Relaxed crystal structures

CaZn2O3 (R-3m), relaxed in r2SCAN:
{"group": "R-3m", "cell": {"a": 3.107, "c": 23.652}, "sites": [["Ca", "3a", 0, 0, 0], ["Zn", "6c", 0, 0, 0.116], ["O", "3b", 0, 0, 0.5], ["O", "6c", 0, 0, 0.2705]]}

CaZn2O3 (R3m), relaxed in r2SCAN:
{"group": "R3m", "cell": {"a": 3.31, "c": 24.136}, "sites": [["Ca", "3a", 0, 0, 0.3974], ["Zn", "3a", 0, 0, 0.8511], ["Zn", "3a", 0, 0, 0.6256], ["O", "3a", 0, 0, -0.0077], ["O", "3a", 0, 0, 0.7728], ["O", "3a", 0, 0, 0.5468]]}

CaZn2O3 (Pmn21), relaxed in r2SCAN:
{"group": "Pmn2_1", "cell": {"a": 3.282, "b": 9.037, "c": 5.144}, "sites": [["Ca", "2a", 0, 0.5987, 0.42], ["Zn", "2a", 0, 0.0468, -0.0622], ["Zn", "2a", 0, 0.2624, 0.4478], ["O", "2a", 0, 0.0603, 0.324], ["O", "2a", 0, 0.2492, 0.8263], ["O", "2a", 0, 0.6023, 0.882]]}

CaZn2O3 (Pnma), relaxed in r2SCAN:
{"group": "Pnma", "cell": {"a": 15.907, "b": 3.231, "c": 5.916}, "sites": [["Ca", "4c", 0.5087, 0.25, 0.2351], ["Zn", "4c", 0.3645, 0.75, 0.425], ["Zn", "4c", 0.2974, 0.75, -0.0022], ["O", "4c", 0.419, 0.25, 0.5534], ["O", "4c", 0.4152, 0.75, 0.1012], ["O", "4c", 0.2475, 0.75, 0.3484]]}

CaZn2O3 (Amm2), relaxed in r2SCAN:
{"group": "Amm2", "cell": {"a": 3.314, "b": 117.258, "c": 5.027}, "sites": [["Ca", "2b", 0.5, 0, 0.9], ["O", "2b", 0.5, 0, 0.3998], ["Ca", "4d", 0, 0.0144, 0.4], ["O", "4d", 0, 0.0144, 0.8998], ["Ca", "4e", 0.5, 0.0288, 0.9], ["O", "4e", 0.5, 0.0288, 0.3998], ["Ca", "4d", 0, 0.0432, 0.4], ["O", "4d", 0, 0.0431, 0.8997], ["Ca", "4e", 0.5, 0.0576, 0.9003], ["O", "4e", 0.5, 0.0577, 0.3995], ["Ca", "4d", 0, 0.0719, 0.4018], ["O", "4d", 0, 0.0716, 0.8981], ["Ca", "4e", 0.5, 0.0866, 0.9097], ["O", "4e", 0.5, 0.0869, 0.3853], ["Zn", "4d", 0, 0.0977, 0.4442], ["O", "4d", 0, 0.0985, 0.83], ["Zn", "4d", 0, 0.1142, 0.9325], ["O", "4d", 0, 0.1135, 0.3292], ["Zn", "4e", 0.5, 0.1217, 0.4367], ["O", "4e", 0.5, 0.1222, 0.8293], ["Zn", "4e", 0.5, 0.1382, 0.9365], ["O", "4e", 0.5, 0.1379, 0.3308], ["Zn", "4d", 0, 0.1458, 0.4368], ["O", "4d", 0, 0.1461, 0.8304], ["Zn", "4d", 0, 0.1622, 0.9372], ["O", "4d", 0, 0.162, 0.3311], ["Zn", "4e", 0.5, 0.1699, 0.4371], ["O", "4e", 0.5, 0.17, 0.8309], ["Zn", "4e", 0.5, 0.1861, 0.9374], ["O", "4e", 0.5, 0.1861, 0.3312], ["Zn", "4d", 0, 0.1939, 0.4373], ["O", "4d", 0, 0.1939, 0.8311], ["Zn", "4d", 0, 0.2101, 0.9374], ["O", "4d", 0, 0.2101, 0.3313], ["Zn", "4e", 0.5, 0.2179, 0.4374], ["O", "4e", 0.5, 0.2179, 0.8312], ["Zn", "4e", 0.5, 0.2341, 0.9375], ["O", "4e", 0.5, 0.2341, 0.3313], ["Zn", "4d", 0, 0.2419, 0.4374], ["O", "4d", 0, 0.2419, 0.8312]]}

CaZn2O3 (P3m1), relaxed in r2SCAN:
{"group": "P3m1", "cell": {"a": 3.295, "c": 95.653}, "sites": [["Ca", "1b", "1/3", "2/3", 0.0156], ["Ca", "1a", 0, 0, 0.0451], ["Ca", "1c", "2/3", "1/3", 0.0745], ["Ca", "1b", "1/3", "2/3", 0.104], ["Ca", "1a", 0, 0, 0.1334], ["Ca", "1c", "2/3", "1/3", 0.1629], ["Ca", "1b", "1/3", "2/3", 0.1923], ["Ca", "1a", 0, 0, 0.2217], ["Ca", "1c", "2/3", "1/3", 0.2512], ["Ca", "1b", "1/3", "2/3", 0.2806], ["Ca", "1a", 0, 0, 0.3101], ["Ca", "1c", "2/3", "1/3", 0.3397], ["O", "1a", 0, 0, 0.0001], ["O", "1c", "2/3", "1/3", 0.0295], ["O", "1b", "1/3", "2/3", 0.0589], ["O", "1a", 0, 0, 0.0884], ["O", "1c", "2/3", "1/3", 0.1178], ["O", "1b", "1/3", "2/3", 0.1473], ["O", "1a", 0, 0, 0.1767], ["O", "1c", "2/3", "1/3", 0.2061], ["O", "1b", "1/3", "2/3", 0.2356], ["O", "1a", 0, 0, 0.265], ["O", "1c", "2/3", "1/3", 0.2945], ["O", "1b", "1/3", "2/3", 0.3239], ["O", "1a", 0, 0, 0.3521], ["O", "1a", 0, 0, 0.4056], ["O", "1a", 0, 0, 0.4592], ["O", "1a", 0, 0, 0.5128], ["O", "1a", 0, 0, 0.5664], ["O", "1a", 0, 0, 0.62], ["O", "1a", 0, 0, 0.6736], ["O", "1a", 0, 0, 0.7272], ["O", "1a", 0, 0, 0.7808], ["O", "1a", 0, 0, 0.8344], ["O", "1a", 0, 0, 0.8882], ["O", "1a", 0, 0, 0.9423], ["O", "1c", "2/3", "1/3", 0.3788], ["O", "1c", "2/3", "1/3", 0.4324], ["O", "1c", "2/3", "1/3", 0.486], ["O", "1c", "2/3", "1/3", 0.5396], ["O", "1c", "2/3", "1/3", 0.5932], ["O", "1c", "2/3", "1/3", 0.6468], ["O", "1c", "2/3", "1/3", 0.7004], ["O", "1c", "2/3", "1/3", 0.754], ["O", "1c", "2/3", "1/3", 0.8076], ["O", "1c", "2/3", "1/3", 0.8613], ["O", "1c", "2/3", "1/3", 0.9152], ["O", "1c", "2/3", "1/3", 0.9697], ["Zn", "1a", 0, 0, 0.3717], ["Zn", "1a", 0, 0, 0.4262], ["Zn", "1a", 0, 0, 0.4798], ["Zn", "1a", 0, 0, 0.5335], ["Zn", "1a", 0, 0, 0.5871], ["Zn", "1a", 0, 0, 0.6407], ["Zn", "1a", 0, 0, 0.6943], ["Zn", "1a", 0, 0, 0.7479], ["Zn", "1a", 0, 0, 0.8015], ["Zn", "1a", 0, 0, 0.8551], ["Zn", "1a", 0, 0, 0.9088], ["Zn", "1a", 0, 0, 0.9626], ["Zn", "1c", "2/3", "1/3", 0.3992], ["Zn", "1c", "2/3", "1/3", 0.453], ["Zn", "1c", "2/3", "1/3", 0.5066], ["Zn", "1c", "2/3", "1/3", 0.5603], ["Zn", "1c", "2/3", "1/3", 0.6139], ["Zn", "1c", "2/3", "1/3", 0.6675], ["Zn", "1c", "2/3", "1/3", 0.7211], ["Zn", "1c", "2/3", "1/3", 0.7747], ["Zn", "1c", "2/3", "1/3", 0.8283], ["Zn", "1c", "2/3", "1/3", 0.8819], ["Zn", "1c", "2/3", "1/3", 0.9356], ["Zn", "1c", "2/3", "1/3", 0.9896]]}

CaZn2O3 (Cc), relaxed in r2SCAN:
{"group": "Cc", "cell": {"a": 10.385, "b": 6.006, "c": 6.137, "beta": 124.59}, "sites": [["Ca", "4a", 0, 0.1003, 0], ["Zn", "4a", 0.3438, 0.0683, 0.046], ["Zn", "4a", 0.6813, 0.0961, 0.0816], ["O", "4a", 0.16, 0.1047, 0.4443], ["O", "4a", 0.4772, 0.0327, 0.438], ["O", "4a", 0.8077, 0.0973, 0.4967]]}

CaZn2O3 (Imm2), relaxed in r2SCAN:
{"group": "Imm2", "cell": {"a": 3.336, "b": 117.525, "c": 5.005}, "sites": [["Ca", "2a", 0, 0, 0.9], ["O", "2a", 0, 0, 0.4], ["Ca", "4d", 0.5, 0.0144, 0.4], ["O", "4d", 0.5, 0.0143, 0.9], ["Ca", "4d", 0, 0.0287, 0.9], ["O", "4d", 0, 0.0287, 0.4], ["Ca", "4d", 0.5, 0.0431, 0.4002], ["O", "4d", 0.5, 0.0431, 0.8999], ["Ca", "4d", 0, 0.0572, 0.9007], ["O", "4d", 0, 0.0573, 0.3994], ["Ca", "4d", 0.5, 0.072, 0.4031], ["O", "4d", 0.5, 0.0719, 0.8971], ["Ca", "4d", 0, 0.0853, 0.9114], ["O", "4d", 0, 0.0853, 0.3851], ["Zn", "4d", 0, 0.102, 0.4309], ["O", "4d", 0, 0.1036, 0.8291], ["Zn", "4d", 0.5, 0.1112, 0.9323], ["O", "4d", 0.5, 0.11, 0.328], ["Zn", "4d", 0.5, 0.1264, 0.4297], ["O", "4d", 0.5, 0.1272, 0.8247], ["Zn", "4d", 0, 0.1347, 0.9303], ["O", "4d", 0, 0.1342, 0.3259], ["Zn", "4d", 0, 0.1504, 0.429], ["O", "4d", 0, 0.1508, 0.8244], ["Zn", "4d", 0.5, 0.1585, 0.9292], ["O", "4d", 0.5, 0.1582, 0.3249], ["Zn", "4d", 0.5, 0.1744, 0.4286], ["O", "4d", 0.5, 0.1746, 0.8243], ["Zn", "4d", 0, 0.1823, 0.9287], ["O", "4d", 0, 0.1821, 0.3245], ["Zn", "4d", 0, 0.1983, 0.4284], ["O", "4d", 0, 0.1984, 0.8242], ["Zn", "4d", 0.5, 0.2062, 0.9285], ["O", "4d", 0.5, 0.206, 0.3242], ["Zn", "4d", 0.5, 0.2222, 0.4284], ["O", "4d", 0.5, 0.2223, 0.8241], ["Zn", "4d", 0, 0.23, 0.9284], ["O", "4d", 0, 0.2299, 0.3241], ["Zn", "4d", 0, 0.2461, 0.4283], ["O", "4d", 0, 0.2462, 0.8241]]}

CaZn2O3 (Pmn21), relaxed in r2SCAN:
{"group": "Pmn2_1", "cell": {"a": 3.31, "b": 36.119, "c": 5.035}, "sites": [["Ca", "2a", 0, 0.0234, 0], ["Ca", "2a", 0, 0.1166, 0.0019], ["Ca", "2a", 0, 0.8357, 0.0099], ["Ca", "2a", 0, 0.9299, 0.0003], ["Zn", "2a", 0, 0.2005, 0.0441], ["Zn", "2a", 0, 0.2539, 0.5324], ["Zn", "2a", 0, 0.3566, 0.0367], ["Zn", "2a", 0, 0.4096, 0.5371], ["Zn", "2a", 0, 0.5126, 0.0372], ["Zn", "2a", 0, 0.5653, 0.5371], ["Zn", "2a", 0, 0.6681, 0.0364], ["Zn", "2a", 0, 0.7217, 0.5367], ["O", "2a", 0, 0.0229, 0.4997], ["O", "2a", 0, 0.1156, 0.4979], ["O", "2a", 0, 0.203, 0.4293], ["O", "2a", 0, 0.2518, 0.9284], ["O", "2a", 0, 0.3573, 0.4296], ["O", "2a", 0, 0.4091, 0.9304], ["O", "2a", 0, 0.5129, 0.4304], ["O", "2a", 0, 0.565, 0.9302], ["O", "2a", 0, 0.6692, 0.43], ["O", "2a", 0, 0.7201, 0.9286], ["O", "2a", 0, 0.8347, 0.4848], ["O", "2a", 0, 0.9293, 0.4994]]}
